Relaxed point defects in LuTaO4 (C2/c)

Each is one defect in a periodic cell, named by the atoms that it adds and removes. Nearby atoms may have rearranged, and its site needn't be the most stable one. Unless it was free, the lattice is the bulk crystal's, which may come from another functional.

One Lu vacancy (Lu9O40Ta10, atomic moments summing to 0.9 μB), loosely relaxed in r2SCAN:
59
Lattice="7.0714 5.4154 3.8022 7.0714 -5.4154 3.8022 3.1529 5.4154 -7.5746" pbc="T T T"
O 4.146 5.06 -6.49
O 5.462 3.115 -5.051
O 5.963 5.739 -4.791
Ta 4.045 4.325 -4.699
Lu 7.441 3.94 -4.644
O 2.672 3.085 -4.422
O 10.732 7.673 -3.192
O 7.349 2.372 -3.098
O 11.245 5.115 -2.942
Ta 6.036 1.129 -2.835
Ta 9.362 6.451 -2.828
O 11.335 2.438 -2.678
O 7.628 5.017 -2.656
O 4.537 2.252 -2.494
O 7.957 7.63 -2.473
O 9.561 5.725 -1.064
Lu 7.718 -1.422 -0.969
O 5.988 0.318 -1.025
Lu 4.325 3.964 -0.987
Ta 14.582 4.289 -0.973
O 2.442 0.332 -0.87
O 9.178 3.023 -0.854
Lu 11.191 4.057 -0.892
Ta 7.747 4.21 -0.885
O 9.409 0.254 -0.823
O 5.91 5.722 -0.81
O 12.818 5.795 -0.812
O 13.148 3.064 -0.74
O 6.297 3.086 -0.537
O 3.905 2.261 0.545
Ta 9.486 1.321 0.721
O 11.035 2.339 0.701
O 14.55 4.932 0.833
O 7.885 5.08 0.827
O 4.287 -0.34 0.85
O 11.343 -0.308 0.856
Ta 2.654 0.926 0.933
Lu 9.549 6.848 0.95
O 7.636 -0.282 0.992
Lu 5.994 1.401 0.962
Lu 12.996 1.402 1.002
O 11.149 5.048 1.073
O 8.005 2.282 1.377
O 9.338 -2.179 2.383
O 9.563 0.443 2.619
O 5.702 2.983 2.56
O 12.752 3.08 2.593
Ta 8.109 -0.836 2.755
Ta 11.349 4.282 2.809
Lu 7.788 3.99 2.888
O 6.136 0.029 3
O 9.923 3.139 3.22
O 7.465 -2.828 3.743
O 14.521 2.3 4.574
O 11.226 -0.329 4.806
Ta 13.132 1.06 4.789
Lu 9.68 1.478 4.778
O 11.788 2.312 5.25
O 13.189 0.142 6.45

One Lu vacancy (Lu9O40Ta10, charge +1), loosely relaxed in r2SCAN:
59
Lattice="7.0714 5.4154 3.8022 7.0714 -5.4154 3.8022 3.1529 5.4154 -7.5746" pbc="T T T"
O 4.11 4.961 -6.344
O 5.718 2.987 -4.859
Lu 7.708 4.001 -4.755
O 5.989 5.719 -4.821
Ta 4.327 4.218 -4.625
O 2.74 3.272 -4.403
O 7.472 2.314 -3.074
O 10.868 7.654 -3.111
O 11.1 4.99 -3.009
Ta 9.418 6.488 -2.879
Ta 5.932 0.992 -2.805
O 7.571 5.143 -2.756
O 11.511 2.35 -2.581
O 4.604 2.302 -2.52
O 8.035 7.695 -2.496
O 8.572 1.95 -2.153
O 8.99 3.181 -1.505
O 9.522 5.679 -1.077
Lu 7.714 -1.507 -0.977
O 6.029 0.282 -1.006
Lu 11.214 3.898 -1.049
Lu 4.286 3.967 -0.897
Ta 14.693 4.283 -0.883
Ta 7.598 4.535 -0.879
O 2.484 0.237 -0.815
O 12.807 5.699 -0.792
O 5.99 5.786 -0.751
O 13.259 3.085 -0.618
O 6.375 3.155 -0.616
O 10.874 2.241 0.398
O 4.049 2.219 0.566
O 4.418 -0.437 0.822
O 11.257 -0.239 0.876
Lu 13.023 1.437 0.917
Lu 6.073 1.458 0.935
O 14.638 5.03 0.898
O 7.944 5.122 0.903
O 8.127 -0.165 0.974
Ta 2.559 1.092 0.972
Lu 9.591 6.835 0.958
O 11.261 5.087 1.085
O 8.045 2.404 1.31
Ta 9.574 1.376 1.413
O 9.357 -2.31 2.449
O 12.732 3.098 2.45
O 5.837 3.045 2.598
O 6.543 -2.335 2.671
Ta 7.948 -1.14 2.754
O 6.159 0.303 2.887
O 9.957 2.894 2.883
Ta 11.34 4.271 2.856
O 9.777 0.284 2.956
Lu 7.816 4.06 2.951
O 14.644 2.245 4.29
O 11.388 -0.347 4.93
Ta 13.185 1.211 4.929
Lu 9.726 1.354 4.877
O 11.676 2.309 4.979
O 13.285 0.253 6.556

One Lu vacancy (Lu9O40Ta10, charge +3), loosely relaxed in r2SCAN:
59
Lattice="7.0714 5.4154 3.8022 7.0714 -5.4154 3.8022 3.1529 5.4154 -7.5746" pbc="T T T"
O 4.152 4.894 -6.284
Lu 7.719 4.014 -4.769
O 6.05 5.654 -4.828
O 5.741 2.865 -4.691
Ta 4.34 4.152 -4.568
O 2.736 3.253 -4.376
O 10.856 7.598 -3.05
Ta 5.863 1.209 -2.977
O 7.536 2.344 -3.049
O 11.037 4.929 -2.979
Ta 9.382 6.442 -2.863
O 7.541 5.147 -2.71
O 8.048 7.74 -2.569
O 4.48 2.344 -2.465
O 11.46 2.273 -2.458
O 8.572 2.003 -2.076
O 8.955 3.24 -1.459
O 6.406 0.355 -1.379
Ta 14.665 3.915 -1.229
Lu 7.75 -1.509 -1.022
Lu 11.135 3.913 -0.983
O 9.421 5.701 -1.004
Lu 4.223 4.002 -0.92
O 2.449 0.242 -0.753
Ta 7.543 4.589 -0.817
O 12.772 5.637 -0.803
O 6.303 3.218 -0.619
O 13.183 3.081 -0.51
O 15.282 5.189 0.194
O 10.889 2.261 0.479
O 4.603 -0.36 0.668
Lu 6.154 1.405 0.801
O 4.038 2.376 0.829
O 11.224 -0.231 0.874
Lu 13.008 1.422 0.948
O 8.086 -0.178 0.965
Ta 2.538 1.09 1.018
Lu 9.517 6.837 1.025
O 7.717 5.227 1.057
O 11.191 5.155 1.109
O 8.094 2.441 1.201
Ta 9.557 1.351 1.391
O 12.758 3.167 2.408
O 9.304 -2.339 2.545
O 5.971 2.888 2.52
O 6.533 -2.449 2.662
Ta 7.889 -1.148 2.772
Ta 11.297 4.235 2.79
O 6.158 0.245 2.888
O 9.925 2.874 2.929
O 9.684 0.258 2.959
Lu 7.859 3.956 3.034
O 13.067 0.487 3.076
O 14.593 2.322 4.254
O 11.44 -0.31 4.866
Lu 9.699 1.308 4.883
Ta 13.186 1.303 4.976
O 11.639 2.326 4.971
O 13.22 0.127 6.789

One Lu vacancy (Lu9O40Ta10, charge +2, atomic moments summing to 0.9 μB), loosely relaxed in r2SCAN:
59
Lattice="7.0714 5.4154 3.8022 7.0714 -5.4154 3.8022 3.1529 5.4154 -7.5746" pbc="T T T"
O 4.107 4.963 -6.335
O 5.73 2.986 -4.849
Lu 7.689 4.044 -4.788
O 5.996 5.721 -4.828
Ta 4.335 4.208 -4.62
O 2.752 3.248 -4.395
O 10.865 7.64 -3.105
O 7.466 2.314 -3.016
O 11.074 4.964 -3.013
Ta 9.426 6.46 -2.878
Ta 5.839 0.892 -2.804
O 7.591 5.118 -2.762
O 11.484 2.327 -2.576
O 4.617 2.287 -2.513
O 8.045 7.677 -2.496
O 8.604 1.987 -2.273
O 8.98 3.075 -1.553
Lu 11.267 3.892 -1.055
O 9.495 5.618 -1.063
Lu 7.718 -1.522 -0.978
O 6.036 0.27 -0.99
Lu 4.275 3.961 -0.895
Ta 14.712 4.3 -0.896
Ta 7.537 4.619 -0.861
O 2.508 0.226 -0.815
O 12.794 5.668 -0.829
O 6.013 5.823 -0.754
O 13.284 3.088 -0.628
O 6.388 3.178 -0.632
O 10.874 2.248 0.39
O 4.046 2.238 0.573
O 4.43 -0.415 0.825
O 11.253 -0.235 0.876
Lu 13.025 1.448 0.894
Lu 6.08 1.48 0.934
O 14.615 5.051 0.898
O 7.909 5.157 0.937
O 8.134 -0.16 0.97
Ta 2.563 1.1 0.968
Lu 9.579 6.843 0.962
O 11.282 5.068 1.089
O 8.074 2.421 1.26
Ta 9.58 1.37 1.408
O 12.728 3.097 2.441
O 9.346 -2.318 2.458
O 5.86 3.071 2.587
O 6.518 -2.348 2.689
Ta 7.933 -1.145 2.747
O 6.164 0.315 2.876
O 9.949 2.883 2.903
Ta 11.332 4.245 2.894
O 9.759 0.269 2.96
Lu 7.832 4.058 2.964
O 14.642 2.263 4.306
O 11.44 -0.312 4.921
Lu 9.727 1.368 4.867
Ta 13.188 1.251 4.999
O 11.671 2.339 4.971
O 13.278 0.285 6.619

Ta in place of one Lu atom (Lu9O40Ta11, atomic moments summing to 1.6 μB), loosely relaxed in r2SCAN:
60
Lattice="7.0714 5.4154 3.8022 7.0714 -5.4154 3.8022 3.1529 5.4154 -7.5746" pbc="T T T"
O 3.931 5.091 -6.505
O 5.554 3.127 -5.077
O 5.926 5.757 -4.869
Lu 7.614 3.992 -4.745
Ta 4.142 4.305 -4.743
O 2.73 3.133 -4.38
O 7.418 2.271 -3.247
O 10.798 7.687 -3.16
O 11.219 5.06 -2.924
Ta 5.969 1.14 -2.807
Ta 9.352 1.453 -2.809
Ta 9.393 6.502 -2.823
O 7.603 5.09 -2.736
O 4.546 2.302 -2.51
O 8.003 7.707 -2.499
O 11.36 2.245 -2.449
O 9.123 3.076 -1.399
O 6.107 0.315 -1.061
O 9.54 5.723 -1.037
Lu 7.755 -1.428 -0.937
O 9.408 0.376 -0.863
Lu 4.29 3.995 -0.942
Lu 11.174 3.972 -0.91
Ta 7.735 4.296 -0.936
Ta 14.654 4.325 -0.904
O 2.463 0.327 -0.817
O 5.956 5.728 -0.821
O 12.888 5.755 -0.774
O 6.341 3.07 -0.651
O 13.247 3.138 -0.572
O 4.025 2.31 0.63
O 10.936 2.299 0.63
O 4.441 -0.324 0.82
O 11.346 -0.328 0.839
Ta 2.608 1.137 0.935
O 7.859 5.086 0.872
O 14.903 5.134 0.864
Ta 9.537 1.095 0.959
Lu 6.086 1.429 0.955
Lu 13.009 1.423 0.966
Lu 9.553 6.837 0.971
O 7.777 -0.347 1.067
O 11.199 5.087 1.099
O 8.141 2.295 1.281
O 5.838 3.147 2.497
O 12.774 3.113 2.515
O 9.309 -2.321 2.557
O 9.7 0.319 2.746
Ta 7.903 -1.126 2.865
Lu 7.889 3.991 2.867
Ta 11.361 4.285 2.859
O 6.123 0.314 2.959
O 9.943 3.117 3.201
O 6.514 -2.332 3.271
O 14.575 2.3 4.436
Ta 13.18 1.099 4.773
Lu 9.711 1.424 4.756
O 11.382 -0.325 4.886
O 11.777 2.304 5.083
O 13.302 0.388 6.596

Ta in place of one Lu atom (Lu9O40Ta11, charge -2), loosely relaxed in r2SCAN:
60
Lattice="7.0714 5.4154 3.8022 7.0714 -5.4154 3.8022 3.1529 5.4154 -7.5746" pbc="T T T"
O 4.419 4.873 -6.765
O 5.494 3.144 -5.062
Ta 3.992 4.479 -4.814
O 6.026 5.779 -4.813
Lu 7.514 3.952 -4.708
O 2.665 3.157 -4.415
O 10.776 7.696 -3.196
O 7.395 2.318 -3.108
O 11.142 5.078 -2.902
Ta 5.983 1.189 -2.847
Ta 9.364 6.539 -2.835
O 11.302 2.345 -2.718
O 7.556 5.074 -2.688
Ta 9.85 0.864 -2.577
O 4.549 2.317 -2.469
O 7.937 7.718 -2.541
O 9.159 3.103 -1.25
O 6.096 0.351 -1.087
O 9.509 5.759 -1.056
Lu 7.705 -1.447 -0.911
O 2.666 0.42 -0.912
Lu 4.27 3.985 -0.895
Lu 11.146 3.994 -0.93
Ta 14.625 4.234 -0.862
Ta 7.75 4.259 -0.945
O 12.929 5.75 -0.798
O 9.139 0.415 -0.736
O 5.925 5.773 -0.744
O 6.32 3.114 -0.563
O 13.169 3.106 -0.606
O 4.004 2.296 0.649
O 10.902 2.277 0.594
O 4.473 -0.367 0.829
O 7.915 5.043 0.834
O 11.324 -0.279 0.886
O 14.929 5.054 0.863
Lu 9.589 6.885 0.927
Ta 2.546 1.06 0.983
Ta 9.545 1.064 1.048
Lu 6.035 1.389 0.956
Lu 12.95 1.397 1.018
O 11.212 5.086 1.006
O 7.74 -0.38 1.137
O 8.104 2.231 1.333
O 9.312 -2.275 2.474
O 5.833 3.095 2.528
O 12.734 3.157 2.474
Lu 7.907 3.906 2.743
O 9.705 0.333 2.843
Ta 11.327 4.368 2.827
Ta 7.855 -1.182 2.905
O 6.425 -2.303 2.961
O 6.057 0.335 2.994
O 9.977 3.113 3.132
O 14.564 2.243 4.378
Lu 9.666 1.495 4.817
Ta 13.18 1.096 4.869
O 11.464 -0.366 4.966
O 11.728 2.24 5.083
O 13.498 0.339 6.681

Ta in place of one Lu atom (Lu9O40Ta11, charge -4), loosely relaxed in r2SCAN:
60
Lattice="7.0714 5.4154 3.8022 7.0714 -5.4154 3.8022 3.1529 5.4154 -7.5746" pbc="T T T"
O 4.315 5.008 -6.746
O 5.463 3.161 -5.085
Ta 3.917 4.415 -4.836
O 5.919 5.805 -4.837
Lu 7.497 3.943 -4.703
O 2.709 3.093 -4.232
O 10.789 7.689 -3.16
O 7.424 2.226 -3.121
O 11.149 5.05 -2.917
Ta 9.408 0.376 -2.818
Ta 5.952 1.143 -2.826
Ta 9.397 6.495 -2.826
O 7.643 5.054 -2.733
O 11.363 2.213 -2.527
O 8.007 7.693 -2.492
O 4.528 2.299 -2.44
O 9.217 3.186 -1.098
O 5.916 0.393 -0.991
O 9.56 5.789 -1.039
Lu 7.794 -1.494 -0.885
O 2.656 0.392 -0.89
Lu 11.298 3.942 -0.947
Lu 4.285 4.011 -0.938
Ta 7.784 4.274 -0.938
O 5.965 5.746 -0.875
Ta 14.881 4.411 -0.812
O 12.878 5.805 -0.813
O 9.203 0.463 -0.729
O 6.348 3.118 -0.602
O 13.334 3.163 -0.565
O 4.04 2.299 0.567
O 10.998 2.306 0.625
O 7.931 5.047 0.825
O 4.411 -0.37 0.889
O 11.309 -0.274 0.858
Ta 2.618 1.138 0.946
Lu 13.018 1.464 0.935
Ta 9.597 1.115 1.003
Lu 6.078 1.406 0.954
O 11.229 5.047 1.031
Lu 9.561 6.823 0.969
O 7.71 -0.369 1.101
O 14.491 5.021 1.093
O 8.132 2.238 1.356
O 5.863 3.089 2.359
O 9.293 -2.299 2.53
O 12.751 3.124 2.558
O 9.679 0.329 2.804
Lu 7.853 3.917 2.808
Ta 7.857 -1.145 2.862
Ta 11.358 4.356 2.861
O 6.424 -2.233 3.02
O 6.079 0.372 2.963
O 9.967 3.119 3.16
O 14.576 2.241 4.367
Ta 13.118 1.113 4.73
Lu 9.696 1.465 4.795
O 11.407 -0.277 4.872
O 11.715 2.305 5.101
O 13.51 0.46 6.466

Ta in place of one Lu atom (Lu9O40Ta11, charge -3, atomic moments summing to 0.8 μB), loosely relaxed in r2SCAN:
60
Lattice="7.0714 5.4154 3.8022 7.0714 -5.4154 3.8022 3.1529 5.4154 -7.5746" pbc="T T T"
O 4.413 4.713 -6.754
O 5.516 3.069 -5.027
Ta 4.058 4.473 -4.772
O 5.995 5.716 -4.79
Lu 7.514 3.943 -4.71
O 2.686 3.177 -4.371
O 10.788 7.66 -3.228
O 7.399 2.336 -3.081
Ta 5.982 1.206 -2.859
O 11.124 5.081 -2.907
Ta 9.371 6.53 -2.849
Ta 9.945 0.817 -2.658
O 7.569 5.087 -2.702
O 11.298 2.407 -2.54
O 7.956 7.719 -2.53
O 4.544 2.318 -2.448
O 6.115 0.369 -1.107
O 9.136 3.169 -1.147
O 9.523 5.797 -1.06
Lu 7.741 -1.427 -0.932
O 2.639 0.362 -0.933
Lu 4.23 3.959 -0.857
Lu 11.147 3.995 -0.935
Ta 14.634 4.225 -0.88
Ta 7.718 4.287 -0.942
O 9.191 0.441 -0.765
O 12.947 5.739 -0.8
O 5.929 5.791 -0.752
O 13.19 3.111 -0.557
O 6.295 3.136 -0.539
O 10.929 2.297 0.61
O 3.962 2.294 0.657
O 4.488 -0.392 0.818
O 14.972 5.039 0.834
O 7.922 5.07 0.82
Lu 5.987 1.399 0.946
Lu 9.591 6.88 0.93
O 11.323 -0.261 0.951
Ta 2.436 1.004 0.979
Ta 9.577 1.063 1.022
Lu 12.96 1.405 1.014
O 11.232 5.1 1.006
O 7.735 -0.392 1.106
O 8.101 2.199 1.336
O 9.278 -2.309 2.499
O 5.847 3.094 2.517
O 12.76 3.172 2.474
Lu 7.936 3.891 2.709
O 9.66 0.303 2.839
Ta 11.33 4.364 2.824
Ta 7.85 -1.158 2.885
O 6.436 -2.305 2.983
O 6.052 0.329 2.971
O 10.002 3.076 3.117
O 14.573 2.262 4.366
Lu 9.671 1.474 4.808
Ta 13.189 1.119 4.851
O 11.452 -0.35 4.953
O 11.728 2.247 5.092
O 13.523 0.336 6.617

Ta in place of one Lu atom (Lu9O40Ta11, charge -1, atomic moments summing to 0.8 μB), loosely relaxed in r2SCAN:
60
Lattice="7.0714 5.4154 3.8022 7.0714 -5.4154 3.8022 3.1529 5.4154 -7.5746" pbc="T T T"
O 3.8 5.093 -6.541
O 5.564 3.132 -5.103
O 5.836 5.752 -4.913
Lu 7.655 3.966 -4.77
Ta 4.178 4.349 -4.76
O 2.757 3.17 -4.371
O 7.488 2.211 -3.225
O 10.793 7.724 -3.188
Ta 9.619 1.449 -2.894
O 11.168 5.137 -2.879
Ta 9.422 6.499 -2.851
Ta 5.998 1.145 -2.828
O 7.543 5.056 -2.758
O 4.574 2.321 -2.534
O 8.005 7.677 -2.485
O 11.323 2.306 -2.18
O 9.106 3.107 -1.358
O 6.126 0.345 -1.074
Lu 7.77 -1.416 -0.962
Ta 7.718 4.294 -0.979
O 9.46 5.736 -1.03
O 2.494 0.227 -0.916
O 9.455 0.449 -0.911
Lu 4.227 3.969 -0.938
Lu 11.17 4.049 -0.87
Ta 14.659 4.319 -0.914
O 5.921 5.753 -0.851
O 12.896 5.77 -0.798
O 6.311 3.106 -0.653
O 13.246 3.157 -0.559
O 3.982 2.277 0.56
O 10.913 2.337 0.664
O 4.465 -0.353 0.808
O 11.296 -0.307 0.84
Ta 2.448 1.159 0.835
O 7.81 5.055 0.828
Ta 9.519 1.106 0.949
Lu 6.031 1.425 0.927
Lu 12.988 1.441 0.935
O 14.878 5.076 0.853
O 7.845 -0.301 0.991
Lu 9.563 6.858 0.962
O 11.251 5.123 1.088
O 8.116 2.306 1.284
O 5.832 3.14 2.477
O 12.777 3.136 2.496
O 9.273 -2.398 2.556
O 9.69 0.32 2.742
Ta 7.897 -1.08 2.845
Lu 7.901 3.972 2.82
O 6.064 0.321 2.943
Ta 11.34 4.293 2.862
O 9.947 3.09 3.211
O 6.534 -2.365 3.392
O 14.567 2.291 4.413
Ta 13.177 1.095 4.732
Lu 9.7 1.42 4.748
O 11.373 -0.327 4.871
O 11.787 2.294 5.083
O 13.295 0.393 6.577

One interstitial Ta atom (Lu10O40Ta11, charge +3), loosely relaxed in r2SCAN:
61
Lattice="7.0714 5.4154 3.8022 7.0714 -5.4154 3.8022 3.1529 5.4154 -7.5746" pbc="T T T"
O 4 5.152 -6.475
O 5.603 3.103 -5.008
O 5.848 5.785 -4.851
Lu 7.6 4.044 -4.759
Ta 4.186 4.274 -4.745
O 2.743 3.138 -4.382
O 11.201 5.159 -2.983
O 10.809 7.776 -3.024
O 7.409 2.425 -2.948
Ta 9.374 6.572 -2.859
Ta 6.025 1.172 -2.842
Lu 9.426 1.447 -2.801
O 7.557 5.128 -2.807
O 11.456 2.362 -2.575
O 4.572 2.264 -2.466
O 7.965 7.754 -2.55
Lu 11.361 4.093 -1.151
O 6.103 0.339 -1.059
Ta 7.666 4.321 -1.075
O 9.463 5.81 -1.107
Lu 7.758 -1.471 -0.989
O 9.265 3.247 -1.004
O 2.53 0.326 -0.881
O 9.385 0.252 -0.871
Lu 4.288 3.944 -0.876
Ta 14.651 4.301 -0.922
O 6.072 5.731 -0.789
O 12.952 5.816 -0.828
O 13.232 3.14 -0.58
O 6.365 3.127 -0.522
O 10.845 2.159 0.721
O 4.044 2.336 0.666
O 14.833 5.125 0.827
O 11.325 -0.389 0.867
O 4.403 -0.235 0.903
Ta 2.648 1.12 0.914
O 8.107 4.893 0.857
Lu 9.579 6.939 0.927
Ta 9.518 0.716 0.983
Lu 6.083 1.429 0.981
Lu 13.01 1.429 0.962
O 11.23 5.026 0.952
O 7.802 -0.433 1.089
Ta 9.661 3.668 1.165
O 8.26 2.148 1.344
O 9.315 -2.333 2.529
O 12.762 3.094 2.493
O 5.838 3.086 2.553
O 9.751 0.21 2.816
Ta 7.88 -1.195 2.904
Ta 11.503 4.394 2.896
O 6.158 0.317 2.954
Lu 7.703 4.011 3.128
O 6.438 -2.333 3.183
O 9.887 3.197 3.168
O 14.585 2.243 4.427
Lu 9.715 1.467 4.728
Ta 13.117 1.161 4.787
O 11.419 -0.304 4.886
O 11.744 2.374 5.021
O 13.358 0.349 6.531

One interstitial Ta atom (Lu10O40Ta11, charge +1), loosely relaxed in r2SCAN:
61
Lattice="7.0714 5.4154 3.8022 7.0714 -5.4154 3.8022 3.1529 5.4154 -7.5746" pbc="T T T"
O 3.984 5.108 -6.474
O 5.57 3.131 -5.026
O 5.898 5.784 -4.863
Lu 7.598 4.018 -4.749
Ta 4.172 4.333 -4.683
O 2.756 3.15 -4.364
O 10.815 7.72 -3.067
O 7.384 2.378 -3.008
O 11.215 5.105 -2.979
Ta 5.972 1.15 -2.828
Lu 9.424 1.44 -2.787
O 7.587 5.098 -2.768
Ta 9.39 6.529 -2.832
O 4.554 2.299 -2.477
O 11.469 2.29 -2.536
O 8.02 7.736 -2.499
Lu 11.364 4.016 -1.103
O 9.532 5.777 -1.08
O 6.104 0.352 -1.046
O 9.218 3.208 -0.974
Ta 7.633 4.31 -1.015
Lu 7.809 -1.419 -0.937
O 2.463 0.215 -0.929
Lu 4.244 3.977 -0.916
Ta 14.654 4.364 -0.912
O 9.423 0.348 -0.821
O 6.04 5.75 -0.806
O 12.967 5.806 -0.835
O 6.299 3.118 -0.566
O 13.292 3.15 -0.584
O 11.052 2.243 0.585
O 3.994 2.279 0.582
O 7.986 4.969 0.82
O 4.36 -0.298 0.873
O 11.407 -0.349 0.891
Ta 2.634 1.036 0.875
Lu 13.051 1.435 0.946
O 14.846 5.124 0.867
Lu 9.586 6.885 0.922
Ta 9.541 1.024 1.017
Lu 6.044 1.421 0.991
O 11.28 5.105 0.964
O 7.741 -0.367 1.08
Ta 9.655 3.64 1.19
O 8.034 2.244 1.443
O 9.298 -2.331 2.508
O 5.762 3.092 2.539
O 12.862 3.081 2.503
Ta 7.893 -1.144 2.84
O 9.724 0.273 2.792
Ta 11.539 4.331 2.847
O 6.102 0.316 2.969
Lu 7.68 3.947 3.079
O 6.47 -2.307 3.205
O 9.973 3.082 3.159
O 14.599 2.265 4.44
Lu 9.722 1.458 4.725
Ta 13.161 1.139 4.777
O 11.416 -0.308 4.86
O 11.777 2.335 5.062
O 13.341 0.341 6.547

One interstitial Ta atom (Lu10O40Ta11, charge -1), loosely relaxed in r2SCAN:
61
Lattice="7.0714 5.4154 3.8022 7.0714 -5.4154 3.8022 3.1529 5.4154 -7.5746" pbc="T T T"
O 4.004 5.082 -6.54
O 5.517 3.1 -4.976
O 5.902 5.694 -4.881
Lu 7.598 3.932 -4.788
Ta 4.088 4.318 -4.736
O 2.731 3.081 -4.402
O 7.351 2.297 -3.158
O 10.76 7.73 -3.119
O 11.108 5.07 -2.854
Ta 5.945 1.11 -2.813
Lu 9.396 1.4 -2.828
O 7.681 5.068 -2.805
Ta 9.396 6.488 -2.829
O 4.525 2.269 -2.463
O 11.441 2.298 -2.5
O 8.031 7.73 -2.539
O 9.134 3.115 -1.247
O 6.128 0.398 -1.038
Ta 7.735 4.321 -0.977
O 5.927 5.738 -1.036
O 9.469 5.751 -1.027
Lu 7.791 -1.413 -0.939
O 9.485 0.312 -0.862
Lu 4.284 3.938 -0.942
Lu 11.195 3.931 -0.87
Ta 14.705 4.317 -0.922
O 2.442 0.398 -0.848
O 12.891 5.694 -0.777
O 13.276 3.099 -0.681
O 6.345 3.138 -0.571
O 4.042 2.269 0.579
O 11.047 2.278 0.7
Lu 13.168 1.418 0.76
O 7.851 5.055 0.837
O 11.293 -0.415 0.854
O 4.45 -0.298 0.892
Ta 2.622 1.11 0.928
O 14.79 5.082 0.882
Ta 9.511 1.028 1.038
Lu 6.107 1.429 0.962
O 11.19 5.117 1.024
Lu 9.532 6.845 0.955
O 7.789 -0.361 1.08
O 8.156 2.272 1.369
O 12.902 3.244 2.446
O 9.296 -2.277 2.487
O 5.838 3.08 2.516
Ta 7.905 -1.095 2.893
O 6.169 0.335 2.943
Ta 11.355 1.899 2.86
Lu 7.848 4.002 2.855
Ta 11.355 4.433 2.859
O 9.715 0.322 2.954
O 6.507 -2.302 3.163
O 9.808 3.243 3.273
O 14.553 2.272 4.349
Ta 13.199 1.027 4.681
O 11.418 -0.415 4.866
Lu 9.543 1.42 4.96
O 11.664 2.278 5.02
O 13.228 0.311 6.582

One interstitial Ta atom (Lu10O40Ta11, atomic moments summing to 0.8 μB), loosely relaxed in r2SCAN:
61
Lattice="7.0714 5.4154 3.8022 7.0714 -5.4154 3.8022 3.1529 5.4154 -7.5746" pbc="T T T"
O 4.017 5.124 -6.464
O 5.569 3.116 -5.044
O 5.94 5.75 -4.822
Lu 7.607 4.018 -4.716
Ta 4.163 4.302 -4.694
O 2.744 3.136 -4.357
O 7.366 2.326 -3.106
O 10.798 7.724 -3.072
O 11.196 5.125 -2.966
Ta 5.965 1.127 -2.856
Lu 9.419 1.472 -2.763
Ta 9.384 6.499 -2.8
O 7.676 5.092 -2.734
O 11.488 2.307 -2.555
O 4.553 2.282 -2.478
O 8.024 7.731 -2.477
O 6.051 0.345 -1.061
O 9.259 3.144 -1.148
Lu 11.396 3.991 -1.119
O 9.525 5.78 -1.016
Lu 7.773 -1.429 -0.937
Lu 4.288 3.985 -0.918
Ta 7.683 4.349 -0.885
Ta 14.68 4.35 -0.913
O 12.939 5.777 -0.857
O 9.411 0.301 -0.847
O 2.534 0.365 -0.841
O 6.012 5.761 -0.795
O 6.336 3.115 -0.551
O 13.323 3.112 -0.599
O 11.106 2.195 0.585
O 4.036 2.316 0.623
O 11.411 -0.386 0.88
O 4.383 -0.324 0.876
Ta 2.677 1.082 0.943
O 11.228 5.071 0.948
O 14.788 5.099 0.882
Ta 9.567 0.994 0.975
Lu 6.057 1.411 0.974
Lu 13.077 1.409 0.971
Ta 9.569 3.569 0.974
O 7.907 5.07 0.996
Lu 9.566 6.892 0.972
O 7.721 -0.384 1.068
O 8.028 2.195 1.363
O 9.318 -2.279 2.501
O 5.813 3.113 2.546
O 12.799 3.113 2.497
Ta 7.899 -1.114 2.838
O 9.723 0.302 2.796
Ta 11.453 4.347 2.829
O 6.12 0.337 2.967
O 9.875 3.144 3.095
Lu 7.739 3.994 3.067
O 6.492 -2.297 3.19
O 14.579 2.283 4.427
Lu 9.713 1.473 4.712
Ta 13.166 1.127 4.802
O 11.42 -0.318 4.866
O 11.765 2.325 5.055
O 13.27 0.363 6.605

One interstitial Ta atom (Lu10O40Ta11, charge +2, atomic moments summing to 0.8 μB), loosely relaxed in r2SCAN:
61
Lattice="7.0714 5.4154 3.8022 7.0714 -5.4154 3.8022 3.1529 5.4154 -7.5746" pbc="T T T"
O 4 5.1 -6.533
O 5.534 3.095 -4.97
O 5.933 5.708 -4.9
Lu 7.593 3.955 -4.76
Ta 4.102 4.287 -4.76
O 2.718 3.086 -4.439
O 7.376 2.293 -3.134
O 10.729 7.742 -3.148
Lu 9.391 1.384 -2.865
O 11.217 5.073 -2.949
Ta 5.97 1.105 -2.819
Ta 9.368 6.49 -2.83
O 7.675 5.017 -2.743
O 4.541 2.267 -2.491
O 11.401 2.316 -2.487
O 7.979 7.679 -2.495
O 9.188 3.011 -1.092
O 9.558 5.701 -1.063
Lu 7.752 -1.438 -0.965
O 6.082 0.353 -1.036
Lu 4.303 3.911 -0.999
Ta 14.647 4.35 -1.003
O 5.979 5.751 -0.95
O 9.365 0.3 -0.898
Lu 11.214 3.972 -0.909
Ta 7.787 4.251 -0.945
O 2.503 0.387 -0.837
O 12.849 5.708 -0.785
O 13.253 3.102 -0.657
O 6.353 3.123 -0.592
O 4.021 2.336 0.607
O 11.302 -0.375 0.793
Ta 9.433 1.1 0.846
Lu 13.144 1.363 0.764
O 14.738 5.04 0.826
O 7.893 5.068 0.836
O 4.451 -0.25 0.875
Ta 2.606 1.164 0.945
O 11.022 2.188 0.914
Lu 9.58 6.855 0.924
Lu 6.051 1.45 0.985
O 7.836 -0.326 1.085
O 11.2 5.101 1.053
O 8.112 2.295 1.337
O 9.312 -2.26 2.517
O 5.799 3.121 2.492
O 12.749 3.186 2.526
O 9.818 0.47 2.714
Ta 7.865 -1.145 2.864
Lu 7.842 3.99 2.871
Ta 11.319 4.503 2.887
O 6.128 0.307 2.956
O 6.488 -2.351 3.131
Ta 11.443 1.732 3.087
O 9.91 3.2 3.296
O 14.613 2.328 4.383
O 11.339 -0.239 4.764
Ta 13.317 1.06 4.758
Lu 9.472 1.447 4.991
O 11.734 2.296 5.053
O 13.237 0.272 6.572
